Relaxed surfaces of Ge6In2As2Ba (P-3m1)

Miller indices refer to the conventional cell with roughly a = 4.1 Å, c = 19.5 Å. A slab's termination, or an adsorbate's site, needn't be the most stable one. Unless it was free, the lattice is the bulk crystal's, which may come from another functional.

A (10-11) slab (6 As, 3 Ba, 18 Ge and 6 In atoms), relaxed in r2SCAN:
33
Lattice="4.1321 0 0 2.066 19.7472 0 0 0 26.2968" pbc="T T F"
Ge 2.066 15.57 8.334
In 2.066 12.952 8.425
As 4.132 11.314 8.528
Ge 2.066 19.339 9.232
Ba 2.066 8.857 9.284
Ge 4.132 15.965 9.678
As 4.132 6.61 10.249
Ge 4.132 18.372 10.241
Ge 4.132 1.673 10.361
Ge 2.066 2.743 11.155
In 4.132 11.944 11.232
In 2.066 5.41 11.368
Ge 4.132 14.577 11.732
As 2.066 10.58 12.194
Ge 4.132 18.665 12.704
Ge 2.066 15.15 13.025
Ba 4.132 8.252 13.148
Ge 2.066 1.355 13.272
Ge 2.066 17.587 13.593
As 2.066 5.925 14.103
Ge 4.132 1.928 14.564
In 2.066 11.094 14.929
In 4.132 4.561 15.064
Ge 2.066 13.761 15.142
Ge 4.132 14.832 15.936
As 4.132 9.895 16.048
Ge 2.066 17.88 16.056
Ge 4.132 0.54 16.618
Ba 2.066 7.648 17.013
Ge 4.132 16.913 17.065
As 4.132 5.191 17.769
In 2.066 3.553 17.872
Ge 2.066 0.934 17.963

A (10-11) slab (6 As, 3 Ba, 18 Ge and 6 In atoms), relaxed in r2SCAN with the first 13 atoms held:
33
Lattice="4.1321 0 0 2.066 19.7472 0 0 0 25.8796" pbc="T T F"
In 4.132 12.033 10.941
Ge 4.132 14.628 11.419
As 2.066 10.641 11.898
Ge 4.132 18.622 12.155
Ge 2.066 1.319 12.606
Ba 4.132 8.252 12.67
Ge 2.066 15.186 12.735
Ge 2.066 17.63 13.185
As 2.066 5.864 13.443
Ge 4.132 1.877 13.921
In 4.132 4.472 14.4
In 2.066 11.384 14.46
Ge 2.066 13.979 14.938
Ge 2.066 13.384 7.751
As 4.132 11.837 8.242
Ba 2.066 9.264 8.864
Ge 2.066 19.099 8.946
Ge 4.132 15.475 9.114
As 4.132 6.842 9.678
Ge 4.132 17.943 9.734
Ge 4.132 1.566 9.82
Ge 2.066 2.746 10.467
In 2.066 5.492 10.66
As 4.132 10.055 15.628
Ge 2.066 18.048 15.642
Ge 4.132 0.729 16.134
Ge 4.132 16.811 16.133
Ge 4.132 14.431 16.256
Ba 2.066 7.537 16.399
As 4.132 5.174 17.11
In 2.066 3.533 17.35
Ge 2.066 0.926 17.568
In 4.132 11.944 17.789

A (10-13) slab (16 As, 8 Ba, 48 Ge and 16 In atoms), relaxed in r2SCAN with the first 44 atoms held:
88
Lattice="8.2641 0 0 2.066 22.19 0 0 0 26.9382" pbc="T T F"
Ge 2.066 11.59 11.032
Ge 6.198 11.59 11.032
Ge 4.132 19.052 11.068
Ge 8.264 19.052 11.068
In 2.066 7.438 11.462
In 6.198 7.438 11.462
Ge 4.132 15.033 11.572
Ge 8.264 15.033 11.572
As 4.132 0.794 11.878
As 8.264 0.794 11.878
Ba 2.066 3.304 11.903
Ba 6.198 3.304 11.903
As 4.132 5.815 11.928
As 8.264 5.815 11.928
Ge 2.066 13.766 12.234
Ge 6.198 13.766 12.234
In 4.132 21.361 12.344
In 8.264 21.361 12.344
Ge 2.066 9.747 12.739
Ge 6.198 9.747 12.739
Ge 4.132 17.209 12.775
Ge 8.264 17.209 12.775
Ge 4.132 9.859 14.164
Ge 8.264 9.859 14.164
Ge 2.066 17.32 14.199
Ge 6.198 17.32 14.199
In 4.132 5.707 14.594
In 8.264 5.707 14.594
Ge 2.066 13.302 14.704
Ge 6.198 13.302 14.704
Ba 4.132 1.573 15.035
Ba 8.264 1.573 15.035
As 4.132 21.253 15.01
As 8.264 21.253 15.01
As 2.066 4.083 15.06
As 6.198 4.083 15.06
Ge 4.132 12.034 15.366
Ge 8.264 12.034 15.366
In 2.066 19.629 15.476
In 6.198 19.629 15.476
Ge 4.132 8.016 15.871
Ge 8.264 8.016 15.871
Ge 2.066 15.477 15.906
Ge 6.198 15.477 15.906
Ge 8.937 13.33 7.854
Ge 6.266 16.72 8.097
Ge 9.482 20.89 8.074
Ba 4.056 5.041 8.466
Ba 8.234 5.045 8.481
As 1.974 2.609 8.563
As 6.144 2.788 8.646
As 2.006 7.583 8.614
As 6.166 7.595 8.641
Ge 3.027 13.483 8.646
In 4.069 9.113 8.74
In 8.227 9.185 8.783
Ge 7.162 20.909 8.792
Ge 2.017 16.778 9.047
In 4.091 1.173 9.124
Ge 8.242 15.424 9.097
Ge 4.169 15.594 9.108
In 8.129 1.076 9.157
Ge 4.133 11.531 9.63
Ge 8.294 11.636 9.609
Ge 6.221 18.773 9.658
Ge 2.04 19.097 9.663
Ge 6.172 7.972 17.275
Ge 2.089 8.296 17.28
Ge 4.164 15.43 17.329
Ge 8.263 15.539 17.309
In 2.029 3.703 17.816
In 6.063 3.806 17.779
Ge 8.301 11.476 17.83
Ge 4.11 11.643 17.842
Ge 6.149 10.29 17.895
Ge 3.031 6.16 18.145
In 4.112 17.881 18.154
In 8.184 17.959 18.198
As 4.083 2.085 18.29
Ge 7.158 13.586 18.293
As 2.037 19.448 18.297
As 6.134 19.511 18.323
As 8.17 2.276 18.378
Ba 4.045 22.035 18.471
Ba 8.245 22.016 18.457
Ge 2.133 10.348 18.841
Ge 5.349 6.179 18.864
Ge 4.804 13.737 19.085

A (10-12) slab (8 As, 4 Ba, 24 Ge and 8 In atoms), relaxed in r2SCAN with the first 18 atoms held:
44
Lattice="4.1321 0 0 0 20.6971 0 0 0 29.2178" pbc="T T F"
As 0 10.359 12.145
Ge 2.066 14.369 12.351
Ba 2.066 7.874 12.5
Ge 2.066 1.379 12.649
As 0 5.389 12.856
In 2.066 3.854 13.561
Ge 0 14.695 13.743
Ge 2.066 18.18 13.756
Ge 0 17.027 14.602
Ge 2.066 20.512 14.615
In 0 10.656 14.797
As 2.066 9.121 15.503
Ge 0 13.131 15.709
Ba 0 6.636 15.858
Ge 0 0.141 16.007
As 2.066 4.151 16.213
In 0 2.617 16.919
Ge 2.066 13.457 17.101
Ge 2.066 3.619 8.25
As 2.066 11.728 8.619
In 0 13.39 8.646
Ba 0 9.235 8.886
Ge 0 15.995 8.929
Ge 0 2.687 9.313
As 2.066 6.825 9.317
In 0 5.346 10.146
Ge 2.066 15.876 10.382
Ge 0 19.428 10.828
Ge 0 1.131 11.292
Ge 2.066 18.175 11.274
In 2.066 11.882 11.378
Ge 0 16.923 16.962
Ge 2.066 15.841 17.724
Ge 0 19.179 17.883
In 2.066 9.227 18.294
As 0 7.704 19.055
Ge 2.066 11.945 19.15
Ge 2.066 19.047 19.319
Ba 2.066 5.281 19.469
As 0 2.589 19.724
Ge 0 13.257 19.72
In 2.066 0.947 19.945
Ge 2.066 16.526 20.072
Ge 0 15.395 20.998
